Relaxed crystal structures

Cd(NH3)2Cl2 (C2/m), relaxed in r2SCAN+D4:
{"group": "C2/m", "cell": {"a": 8.229, "b": 8.091, "c": 3.957, "beta": 90.63}, "sites": [["Cd", "2a", 0, 0, 0], ["N", "4i", 0.2743, 0, 0.0155], ["H", "4i", 0.3253, 0, 0.7832], ["H", "8j", 0.1809, 0.3993, 0.8602], ["Cl", "4h", 0, 0.2305, 0.5]]}

Cd(NH3)2Br2 (C2/m), relaxed in r2SCAN+D4:
{"group": "C2/m", "cell": {"a": 8.516, "b": 8.419, "c": 4.128, "beta": 90.51}, "sites": [["Cd", "2a", 0, 0, 0], ["N", "4i", 0.2656, 0, 0.011], ["H", "4i", 0.3139, 0, 0.787], ["H", "8j", 0.1909, 0.4032, 0.8706], ["Br", "4h", 0, 0.2351, 0.5]]}

NH4Br (P-43m), relaxed in r2SCAN+D4:
{"group": "P-43m", "cell": {"a": 4.002}, "sites": [["N", "1a", 0, 0, 0], ["H", "4e", 0.1488, 0.1488, 0.1488], ["Br", "1b", 0.5, 0.5, 0.5]]}

(NH4)2Te (Fm-3m), relaxed in r2SCAN+D4:
{"group": "Fm-3m", "cell": {"a": 8.335}, "sites": [["Te", "4a", 0, 0, 0], ["N", "8c", 0.25, 0.25, 0.25], ["H", "32f", 0.1779, 0.1779, 0.1779]]}

NH4CuCl2 (I-4), relaxed in r2SCAN+D4:
{"group": "I-4", "cell": {"a": 3.819, "c": 12.76}, "sites": [["N", "2a", 0, 0, 0], ["Cu", "2c", 0, 0.5, 0.25], ["Cl", "4e", 0, 0, 0.3539], ["H", "8g", 0.1679, 0.1406, 0.0471]]}

BNH2 (P3m1), relaxed in r2SCAN+D4:
{"group": "P3m1", "cell": {"a": 2.569, "c": 4.264}, "sites": [["B", "1b", "1/3", "2/3", 0.44], ["N", "1c", "2/3", "1/3", 0.5562], ["H", "1b", "1/3", "2/3", 0.1558], ["H", "1c", "2/3", "1/3", 0.7968]]}

BNH2 (Cmc21), relaxed in r2SCAN+D4:
{"group": "Cmc2_1", "cell": {"a": 2.572, "b": 9.936, "c": 3.82}, "sites": [["B", "4a", 0, 0.3131, 0], ["N", "4a", 0, 0.194, 0.7342], ["H", "4a", 0, 0.4192, 0.8411], ["H", "4a", 0, 0.1066, 0.8752]]}

BNH (P3m1), relaxed in r2SCAN+D4:
{"group": "P3m1", "cell": {"a": 2.561, "c": 6.272}, "sites": [["H", "1b", "1/3", "2/3", 0.1], ["B", "1b", "1/3", "2/3", 0.2943], ["N", "1c", "2/3", "1/3", 0.3781], ["B", "1c", "2/3", "1/3", 0.6226], ["N", "1a", 0, 0, 0.7045], ["H", "1a", 0, 0, 0.868]]}

GaNH2 (P3m1), relaxed in r2SCAN+D4:
{"group": "P3m1", "cell": {"a": 3.182, "c": 4.631}, "sites": [["Ga", "1b", "1/3", "2/3", 0.44], ["N", "1c", "2/3", "1/3", 0.5788], ["H", "1b", "1/3", "2/3", 0.1026], ["H", "1c", "2/3", "1/3", 0.7989]]}

GaAlN2H4 (P3m1), relaxed in r2SCAN+D4:
{"group": "P3m1", "cell": {"a": 3.156, "c": 9.166}, "sites": [["Ga", "1b", "1/3", "2/3", 0.2196], ["Al", "1b", "1/3", "2/3", 0.7253], ["N", "1c", "2/3", "1/3", 0.2892], ["N", "1c", "2/3", "1/3", 0.7879], ["H", "1b", "1/3", "2/3", 0.0484], ["H", "1c", "2/3", "1/3", 0.4005], ["H", "1b", "1/3", "2/3", 0.551], ["H", "1c", "2/3", "1/3", 0.8997]]}

GaNH2 (P-3m1), relaxed in r2SCAN+D4:
{"group": "P-3m1", "cell": {"a": 3.173, "c": 9.672}, "sites": [["Ga", "2d", "2/3", "1/3", 0.2445], ["N", "2d", "1/3", "2/3", 0.1704], ["H", "2d", "2/3", "1/3", 0.4031], ["H", "2d", "1/3", "2/3", 0.0653]]}

BNH2 (R3m), relaxed in r2SCAN+rVV10:
{"group": "R3m", "cell": {"a": 2.57, "c": 12.861}, "sites": [["B", "3a", 0, 0, 0], ["N", "3a", 0, 0, 0.3719], ["H", "3a", 0, 0, 0.9056], ["H", "3a", 0, 0, 0.4518]]}

BNH2 (Pmn21), relaxed in r2SCAN+rVV10:
{"group": "Pmn2_1", "cell": {"a": 2.56, "b": 4.49, "c": 4.326}, "sites": [["B", "2a", 0, 0.0864, 0], ["N", "2a", 0, 0.0657, 0.3652], ["H", "2a", 0, 0.3481, 0.9249], ["H", "2a", 0, 0.2812, 0.4415]]}

GaNH2 (P3m1), relaxed in r2SCAN+D4:
{"group": "P3m1", "cell": {"a": 3.174, "c": 14.418}, "sites": [["Ga", "1b", "1/3", "2/3", 0.1734], ["Ga", "1b", "1/3", "2/3", 0.5088], ["Ga", "1c", "2/3", "1/3", 0.8351], ["N", "1c", "2/3", "1/3", 0.2215], ["N", "1c", "2/3", "1/3", 0.5571], ["N", "1b", "1/3", "2/3", 0.7841], ["H", "1b", "1/3", "2/3", 0.0665], ["H", "1c", "2/3", "1/3", 0.292], ["H", "1b", "1/3", "2/3", 0.4019], ["H", "1c", "2/3", "1/3", 0.6277], ["H", "1b", "1/3", "2/3", 0.7136], ["H", "1c", "2/3", "1/3", 0.941]]}

GaNH2 (P-3m1), relaxed in r2SCAN+rVV10:
{"group": "P-3m1", "cell": {"a": 3.174, "c": 9.691}, "sites": [["Ga", "2d", "2/3", "1/3", 0.244], ["N", "2d", "1/3", "2/3", 0.1699], ["H", "2d", "2/3", "1/3", 0.4025], ["H", "2d", "1/3", "2/3", 0.0648]]}
